Relaxed structures: amorphous C95B5 at 3.159 g/cm³

A learned potential made each cell by melting and quenching, and DFT then relaxed it at 0 K.

A cell of the glass, at a fixed density (B4C93), relaxed in r2SCAN+rVV10:
97
Lattice="8.4804 0 0 0 8.4804 0 0 0 8.4804" pbc="T T T"
C 6.304 7.49 0.005
C 6.818 1.335 0.07
C 0.009 4.441 0.122
C 5.926 4.487 0.268
C 0.141 8.023 0.27
C 4.52 2.312 0.405
C 4.529 3.826 0.442
C 4.862 7.987 0.398
C 7.233 3.661 0.458
C 4.058 6.78 0.561
C 2.563 6.889 0.581
C 2.266 0.783 0.837
C 1.133 3.898 0.823
C 2.489 4.254 0.876
C 8.297 6.694 0.861
C 6.806 6.859 1.261
C 6.028 5.572 1.402
C 0.174 0.116 1.613
C 1.052 1.318 1.607
C 6.722 1.58 1.61
C 0.609 2.774 1.639
C 4.534 5.917 1.634
C 3.854 4.448 1.703
C 5.192 1.749 1.834
C 7.537 2.959 1.752
C 4.624 0.251 1.896
C 2.223 6.998 2.026
B 3.014 0.152 2.061
C 0.756 7.138 2.136
C 7.45 0.411 2.432
C 6.685 7.605 2.655
C 6.592 5.21 2.805
C 7.364 3.889 2.966
C 4.518 6.523 3.019
C 5.249 7.906 3.027
C 4.374 4.105 3.133
C 1.055 1.394 3.162
C 5.156 2.687 3.185
C 1.18 2.916 3.162
C 2.42 0.723 3.449
C 0.317 4.061 3.449
B 2.99 6.656 3.35
C 5.239 5.317 3.548
C 0.388 6.582 3.537
C 7.329 6.468 3.563
C 8.124 0.909 3.713
C 1.032 5.265 3.727
C 2.49 3.033 3.776
C 3.115 1.876 3.935
C 6.545 3.051 3.915
C 3.265 4.169 4.24
C 4.494 1.916 4.324
C 2.419 5.383 4.338
C 2.57 7.999 4.348
C 7.259 1.851 4.534
C 4.987 0.434 4.58
C 1.1 7.467 4.731
C 0.215 0.124 4.859
C 5.629 5.314 4.936
B 0.447 4.412 5.009
C 6.922 6.119 5.013
C 6.033 3.853 5.098
C 3.715 8.291 5.224
C 6.241 0.912 5.467
C 4.892 2.901 5.567
C 8.182 2.242 5.71
C 0.831 3.2 5.749
C 7.882 5.135 5.722
C 3.899 4.028 5.773
C 2.425 5.741 5.925
C 0.341 0.951 5.958
C 1.347 6.806 6.138
C 4.759 5.315 6.173
C 7.232 6.968 6.238
B 7.261 0.008 6.333
C 6.874 4.174 6.319
C 5.773 2.022 6.456
C 1.82 3.132 6.645
C 0.054 6.235 6.645
C 3.685 6.344 6.598
C 3.597 7.945 6.637
C 1.544 0.848 6.703
C 7.153 2.782 6.705
C 2.738 4.245 6.702
C 2.029 7.991 6.975
C 2.229 1.895 7.248
C 5.943 5.046 7.263
C 6.656 6.33 7.504
C 4.283 0.385 7.8
C 5.373 1.529 7.82
C 7.342 0.06 8.003
C 3.404 5.994 8.035
C 7.417 2.566 8.059
C 3.279 4.525 8.129
C 8.208 5.799 8.082
C 3.222 1.488 8.363
C 1.756 8.017 8.455

A cell of the glass, at a fixed density (B6C95), relaxed in r2SCAN+rVV10:
101
Lattice="8.5902 0 0 0 8.5902 0 0 0 8.5902" pbc="T T T"
C 2.605 6.061 0.046
C 5.402 1.823 0.105
C 6.911 1.72 0.244
C 2.645 3.405 0.208
C 1.135 1.133 0.305
C 2.681 7.618 0.269
C 2.609 1.81 0.359
C 7.6 3.181 0.734
C 4.617 0.587 0.808
C 4.984 3.161 0.811
C 6.189 5.617 0.885
B 6.304 4.021 1.047
C 4.818 5.95 1.013
C 8.378 6.048 0.978
C 6.652 7.928 0.954
C 7.28 0.742 1.317
C 2.014 5.356 1.319
C 2.546 4.065 1.514
C 0.246 0.937 1.596
C 3.561 1.352 1.587
C 7.163 6.59 1.589
C 5.313 8.149 1.64
C 0.782 5.573 1.909
B 2.938 7.578 1.932
C 4.299 2.609 2.087
C 4.376 6.79 2.079
C 8.037 3.276 2.336
C 3.141 3.462 2.558
B 0.8 8.465 2.584
C 6.516 1.124 2.725
B 1.603 6.787 2.73
C 3.154 0.43 2.775
C 0.154 1.986 2.791
C 6.577 3.443 2.937
C 0.236 4.585 2.964
C 5.595 0.028 3.056
C 5.55 2.365 3.083
C 7.358 6.757 3.082
C 8.563 7.531 3.438
C 1.853 0.532 3.51
C 6.507 4.611 3.541
C 7.65 1.326 3.596
C 4.904 6.499 3.581
C 7.708 5.36 3.66
C 6.12 7.436 3.747
C 4.299 0.531 3.828
C 1.395 1.913 3.848
C 2.483 3.312 3.838
C 1.286 4.264 4.198
C 2.3 6.696 4.176
C 5.528 5.304 4.285
C 4.733 1.955 4.498
C 3.787 6.798 4.596
C 1.753 8.092 4.702
C 3.677 3.285 4.836
C 0.3 7.591 4.936
C 1.658 5.553 4.975
B 7.824 1.256 5.097
C 4.655 4.553 5.131
C 4.017 8.213 5.067
C 0.64 1.969 5.184
C 7.777 5.449 5.212
C 6.397 7.593 5.234
C 0.613 3.487 5.374
C 6.432 6.062 5.511
C 2.718 0.004 5.649
C 0.399 6.21 5.608
C 7.718 8.287 5.62
C 7.895 4.059 5.741
C 3.885 5.803 5.784
C 5.408 1.366 6.015
C 5.23 8.382 5.951
C 6.807 3.351 6.149
C 2.613 5.172 6.127
C 6.843 1.869 6.223
C 3.073 3.616 6.172
C 5.507 4.103 6.371
C 1.304 1.781 6.527
C 1.726 3.216 6.546
C 2.46 0.909 6.58
C 5.911 5.533 6.838
C 4.335 3.394 7.087
C 4.615 6.211 7.094
C 0.585 6.264 7.17
C 7.709 8.336 7.221
C 4.651 1.922 7.288
C 5.008 7.722 7.348
C 7.572 1.267 7.52
C 1.839 5.446 7.463
C 0.468 7.725 7.644
C 3.382 1.16 7.673
C 0.358 1.823 7.717
C 1.519 3.953 7.853
C 6.723 6.02 8.018
C 6.502 7.589 8.007
C 8.167 5.848 8.218
B 0.176 3.27 8.31
C 3.924 8.453 8.254
C 4.038 3.907 8.429
C 4.006 5.548 8.44
C 1.398 8.293 8.42

A cell of the glass, at a fixed density (B4C93), relaxed in r2SCAN+rVV10:
97
Lattice="8.4804 0 0 0 8.4804 0 0 0 8.4804" pbc="T T T"
C 5.204 4.164 0.408
C 2.279 2.89 0.532
C 7.615 3.794 0.469
C 6.508 4.889 0.542
C 3.271 1.801 0.626
C 6.898 2.376 0.576
C 3.033 6.489 0.552
C 7.993 1.197 0.853
C 4.671 8.412 0.891
C 0.976 5.391 0.978
C 7.512 7.13 1
C 1.856 7.606 0.991
C 4.371 7.041 1.056
C 2.512 5.342 1.348
C 3.464 0.703 1.381
C 3.045 3.884 1.425
C 0.255 4.148 1.415
C 0.571 6.816 1.478
C 7.287 0.011 1.612
C 5.958 1.984 1.61
C 1.152 2.984 1.599
C 6.614 5.975 1.699
C 5.83 0.493 1.776
C 4.52 3.969 1.761
C 0.108 1.983 2.038
C 5.152 6.386 2.112
C 2.523 8.38 2.227
C 5.201 2.808 2.548
C 2.249 3.378 2.595
C 4.452 5.213 2.717
C 8.227 4.252 2.769
C 2.971 5.68 2.755
C 7.228 5.361 2.968
C 0.449 7.202 3.043
C 7.952 8.438 3.047
C 0.407 1.145 3.212
C 7.718 2.91 3.159
C 3.079 7.203 3.183
C 5.329 0.295 3.257
C 1.842 0.893 3.353
B 4.294 1.832 3.448
C 2.643 2.175 3.445
C 4.683 7.407 3.385
C 2.17 4.636 3.495
C 6.314 3.219 3.667
C 0.702 4.866 3.732
C 8.328 6.125 3.718
C 6.718 0.121 4.062
C 6.437 4.672 4.072
C 5.023 5.143 4.23
C 1.963 7.304 4.215
C 8.306 2.096 4.298
C 5.15 6.707 4.703
C 1.827 0.208 4.751
C 4.527 2.422 4.838
C 2.269 2.76 4.843
C 2.719 4.21 4.83
C 7.085 1.383 4.956
C 4.209 4.102 5.034
C 0.466 4.38 5.1
C 7.803 6.41 5.081
C 6.611 7.338 5.054
C 5.991 2.448 5.166
C 0.764 2.91 5.255
C 7.481 4.919 5.371
C 1.879 6.518 5.535
C 3.282 2.038 5.728
C 1.799 5.009 5.741
C 0.543 0.112 5.797
C 2.76 0.679 5.866
C 4.404 7.305 5.88
C 0.546 7.055 6.038
C 7.617 0.682 6.128
C 4.527 3.971 6.498
C 3.045 6.982 6.517
C 6.621 8.01 6.496
C 5.932 3.326 6.581
C 6.987 4.455 6.725
C 5.168 8.176 6.654
C 0.701 2.769 6.82
C 0.259 1.266 6.94
C 3.518 2.827 6.963
C 2.022 4.848 7.243
C 2.768 8.38 7.174
C 0.103 6.519 7.305
C 2.141 3.3 7.523
C 8.212 3.974 7.542
B 4.633 5.099 7.606
C 6.352 5.552 7.649
C 3.189 5.89 7.606
B 4.314 0.395 7.717
B 7.197 6.962 7.767
C 0.731 5.276 7.871
C 4.269 1.97 7.987
C 5.58 2.792 8.133
C 0.509 0.749 8.257
C 1.627 8.449 8.282

A cell of the glass, at a fixed density (B6C95), relaxed in r2SCAN+rVV10:
101
Lattice="8.5902 0 0 0 8.5902 0 0 0 8.5902" pbc="T T T"
C 2.241 6.887 0.042
C 7.901 2.1 0.202
B 4.238 3.067 0.202
C 6.771 4.37 0.198
C 5.845 3.144 0.517
C 7.977 6.96 0.554
C 6.498 6.541 0.652
C 3.583 0.419 0.812
C 7.818 8.465 0.923
C 6.232 0.267 0.983
C 2.113 0.74 1.117
C 2.174 4.654 1.063
C 0.55 4.707 1.241
C 6.306 5.245 1.245
C 3.061 3.392 1.369
C 5.816 7.528 1.377
C 1.684 6.912 1.473
C 0.271 6.203 1.552
C 7.705 2.493 1.724
C 2.244 2.104 1.878
C 6.134 2.596 1.918
C 2.419 5.752 2.024
C 5.69 1.143 2.089
C 8.54 0.101 2.249
C 4.248 0.832 2.21
C 8.538 3.7 2.211
C 1.522 8.297 2.159
C 5.694 4.96 2.438
C 5.425 7.351 2.638
C 8.332 1.522 2.717
B 1.097 2.595 2.826
C 3.797 3.362 2.79
C 5.344 3.542 2.9
C 8.374 6.399 2.923
C 3.387 1.857 2.955
C 5.092 0.048 3.195
C 8.098 7.706 3.225
C 2.636 5.609 3.317
C 5.433 6.082 3.304
C 8.006 4.103 3.452
C 1.937 8.078 3.684
C 7.609 1.787 3.891
C 2.954 4.235 3.893
C 8.205 5.406 3.892
C 1.777 3.217 4.128
C 2.434 6.829 4.058
C 7.292 3.154 4.322
C 5.723 3.33 4.418
B 3.034 1.562 4.542
C 7.839 8.062 4.512
C 5.458 5.907 4.679
B 5.017 8.529 4.739
C 7.405 0.83 4.915
C 1.919 0.357 4.99
C 5.188 4.544 5.238
C 7.997 5.749 5.222
C 3.609 4.47 5.278
C 1.433 2.884 5.395
C 2.833 6.851 5.442
C 5.966 0.84 5.538
C 8.05 7.109 5.461
C 5.374 2.188 5.601
C 5.405 7.041 5.579
C 4.101 7.705 5.695
C 1.112 1.455 5.823
C 3.844 2.065 5.884
B 7.606 3.146 5.984
C 8.229 1.399 6.072
C 2.926 5.585 6.119
C 2.153 7.942 6.167
C 3.394 3.426 6.322
C 7.779 4.837 6.401
C 1.927 3.593 6.634
C 6.21 2.872 6.681
C 5.506 4.181 6.73
C 6.229 7.385 6.803
C 7.774 7.512 6.783
C 3.465 8.335 6.919
C 6.201 0.297 6.994
C 1.681 5.015 7.008
C 7.756 0.414 7.12
C 3.411 1.214 7.124
C 1.838 1.44 7.314
C 6.456 5.036 7.392
C 0.211 5.307 7.375
C 4.212 3.983 7.451
C 1.419 2.754 7.673
C 3.699 5.358 7.665
B 1.339 7.651 7.675
C 8.577 6.779 7.754
C 5.911 6.397 7.854
C 6.431 2.25 8.131
C 4.479 6.46 8.093
C 5.684 0.96 8.235
C 1.274 0.521 8.349
C 0.254 3.038 8.253
C 2.39 5.395 8.311
C 4.191 1.437 8.408
C 3.579 7.619 8.435
C 8.378 0.734 8.469
C 8.428 4.382 8.56

A cell of the glass, at a fixed density (B4C94), relaxed in r2SCAN+rVV10:
98
Lattice="8.5096 0 0 0 8.5096 0 0 0 8.5096" pbc="T T T"
C 6.107 6.83 0.002
C 6.291 8.451 0.014
C 0.835 2.119 0.159
C 1.413 4.785 0.196
C 4.031 4.999 0.243
C 3.85 7.522 0.193
C 7.747 0.23 0.253
C 7.873 1.722 0.318
C 3.274 1.603 0.536
C 4.79 6.396 0.541
C 1.481 7.864 0.613
C 6.062 3.248 0.689
C 2.566 5.582 0.656
C 7.226 6.134 0.734
C 1.805 1.002 0.814
C 1.08 3.546 0.931
B 4.046 0.321 1.125
C 4.654 3.878 1.176
C 5.606 0.551 1.254
C 6.935 4.476 1.285
C 6.12 1.974 1.747
C 3.515 2.817 1.708
C 7.577 1.705 1.792
C 8.307 3.943 1.899
B 7.888 0.046 2.049
C 5.105 6.17 2.049
C 7.503 6.856 2.012
C 2.103 3.387 2.108
C 5.64 4.737 2.121
C 1.391 7.111 2.078
C 2.528 5.942 2.217
C 1.837 0.94 2.328
C 0.243 6.288 2.311
C 6.203 8.386 2.483
C 3.367 0.49 2.563
C 8.345 2.634 2.673
C 6.198 6.947 2.762
C 1.408 2.286 2.902
C 1.898 4.715 2.95
C 0.38 4.987 2.865
C 3.882 6.239 2.937
C 0.93 8.367 2.868
C 3.956 1.901 3.032
C 5.479 1.986 3.165
C 5.735 4.475 3.593
C 3.639 7.837 3.557
C 5.86 0.64 3.725
C 4.368 5.074 3.863
C 7.674 2.756 4.034
C 6.123 3.024 4.074
C 6.363 6.708 4.303
C 1.812 2.23 4.394
C 8.171 5.069 4.403
C 1.192 8.336 4.404
C 4.745 8.41 4.436
C 7.096 0.53 4.493
C 3.35 1.985 4.504
C 2.241 4.6 4.546
C 6.649 5.277 4.499
C 7.99 1.468 4.609
C 2.664 8.011 4.73
C 8.471 3.705 4.835
C 3.675 4.444 4.861
C 0.909 1.176 4.965
C 1.377 3.495 5.008
C 1.82 5.816 5.141
C 0.529 6.092 5.084
C 7.33 7.745 5.063
C 3.708 0.669 5.23
C 5.277 7.283 5.254
C 0.273 7.497 5.36
B 4.088 3.026 5.457
C 5.72 3.044 5.609
C 2.72 6.819 5.668
C 5.956 4.6 5.88
C 4.187 6.651 6.072
C 4.47 5.163 6.2
C 6.378 7.704 6.235
C 1.04 1.034 6.443
B 0.394 3.383 6.405
C 4.192 0.669 6.765
C 6.317 2.043 6.789
C 6.922 5.096 6.812
C 0.941 8.111 6.809
C 5.914 0.499 7.02
C 3.718 3.089 6.993
C 2.306 7.386 6.997
C 8.101 4.471 7.141
C 0.919 2.159 7.179
C 6.823 6.536 7.21
C 3.796 7.825 7.212
C 3.946 4.406 7.372
C 3.637 1.847 7.644
C 0.434 5.299 7.895
C 6.732 2.498 8.051
C 8.159 6.527 8.082
C 0.277 7.851 8.189
C 2.483 6.948 8.505

A cell of the glass, at a fixed density (B6C95), relaxed in r2SCAN+rVV10:
101
Lattice="8.5902 0 0 0 8.5902 0 0 0 8.5902" pbc="T T T"
C 6.711 1.869 0.126
C 5.252 6.91 0.213
C 0.664 8.32 0.156
C 5.225 3.87 0.349
C 7.893 2.539 0.532
C 3.908 6.307 0.523
C 5.459 8.425 0.591
C 6.351 4.649 0.732
C 6.322 6.044 0.741
C 7.612 6.713 0.691
C 7.628 3.983 0.8
C 7.84 8.272 0.794
C 1.94 1.429 0.905
C 1.766 7.602 0.933
B 3.703 3.465 0.963
C 1.383 4.119 1.014
C 3.295 0.927 1.16
C 0.125 4.665 1.241
C 8.277 1.791 1.777
C 2.573 4.417 1.832
C 8.457 6.009 1.767
C 1.085 1.727 1.941
C 3.854 2.102 1.88
C 2.843 8.22 1.888
C 1.153 6.726 1.968
C 3.606 6.761 1.981
C 5.836 0.284 2.118
C 7.538 0.454 2.131
C 2.406 5.902 2.364
C 5.099 1.582 2.639
C 2.955 2.306 3.142
C 1.682 1.486 3.238
C 6.589 4.848 3.244
C 7.597 5.938 3.169
C 4.603 6.665 3.187
C 0.897 7.695 3.174
C 2.112 8.581 3.206
C 7.049 3.496 3.334
C 2.904 3.795 3.25
C 5.18 5.202 3.306
C 5.582 7.869 3.271
C 8.119 8.405 3.438
C 6.043 2.428 3.53
C 4.334 4.136 3.543
B 8.491 3.219 3.805
C 2.378 5.928 3.863
B 7.05 7.32 3.869
C 4.041 1.75 3.968
C 0.679 4.382 4.212
C 1.153 6.7 4.249
C 0.66 1.918 4.317
C 4.842 2.987 4.305
C 2.158 4.523 4.307
C 0.049 5.673 4.286
C 3.572 6.775 4.327
C 5.692 0.052 4.476
C 6.57 1.375 4.531
C 2.824 8.19 4.49
C 8.096 0.889 4.581
C 3.573 0.819 5.064
C 7.067 6.875 5.447
C 1.687 7.545 5.385
C 7.942 5.89 5.526
C 1.33 2.404 5.64
B 1.491 4.003 5.631
C 4.804 0.153 5.717
C 5.061 3.161 5.79
C 3.767 6.366 5.825
C 6.201 2.127 5.862
C 2.69 1.665 6.106
C 8.259 0.631 6.162
C 2.393 6.558 6.219
C 7.379 2.892 6.342
C 5.648 4.428 6.299
C 0.889 8.316 6.391
C 5.641 0.99 6.637
C 0.041 2.118 6.57
C 4.29 7.644 6.611
C 7.057 4.197 6.658
C 4.829 5.529 6.66
C 6.753 7.269 6.84
C 3.708 2.535 6.902
C 8.146 5.262 6.886
C 6.891 0.162 7.024
B 2.125 0.562 7.086
C 1.066 4.779 7.091
C 5.387 6.816 7.277
C 1.723 6.277 7.444
C 0.583 7.355 7.517
C 4.686 1.638 7.693
C 7.887 6.573 7.675
C 3.306 8.197 7.66
C 0.5 2.357 8.001
C 3.048 3.484 7.972
C 1.508 3.656 8.131
C 1.281 1.103 8.294
B 4.055 4.766 8.303
C 6.792 0.391 8.519
C 5.556 2.521 8.5
C 2.711 6.99 8.459
C 4.154 0.512 8.576
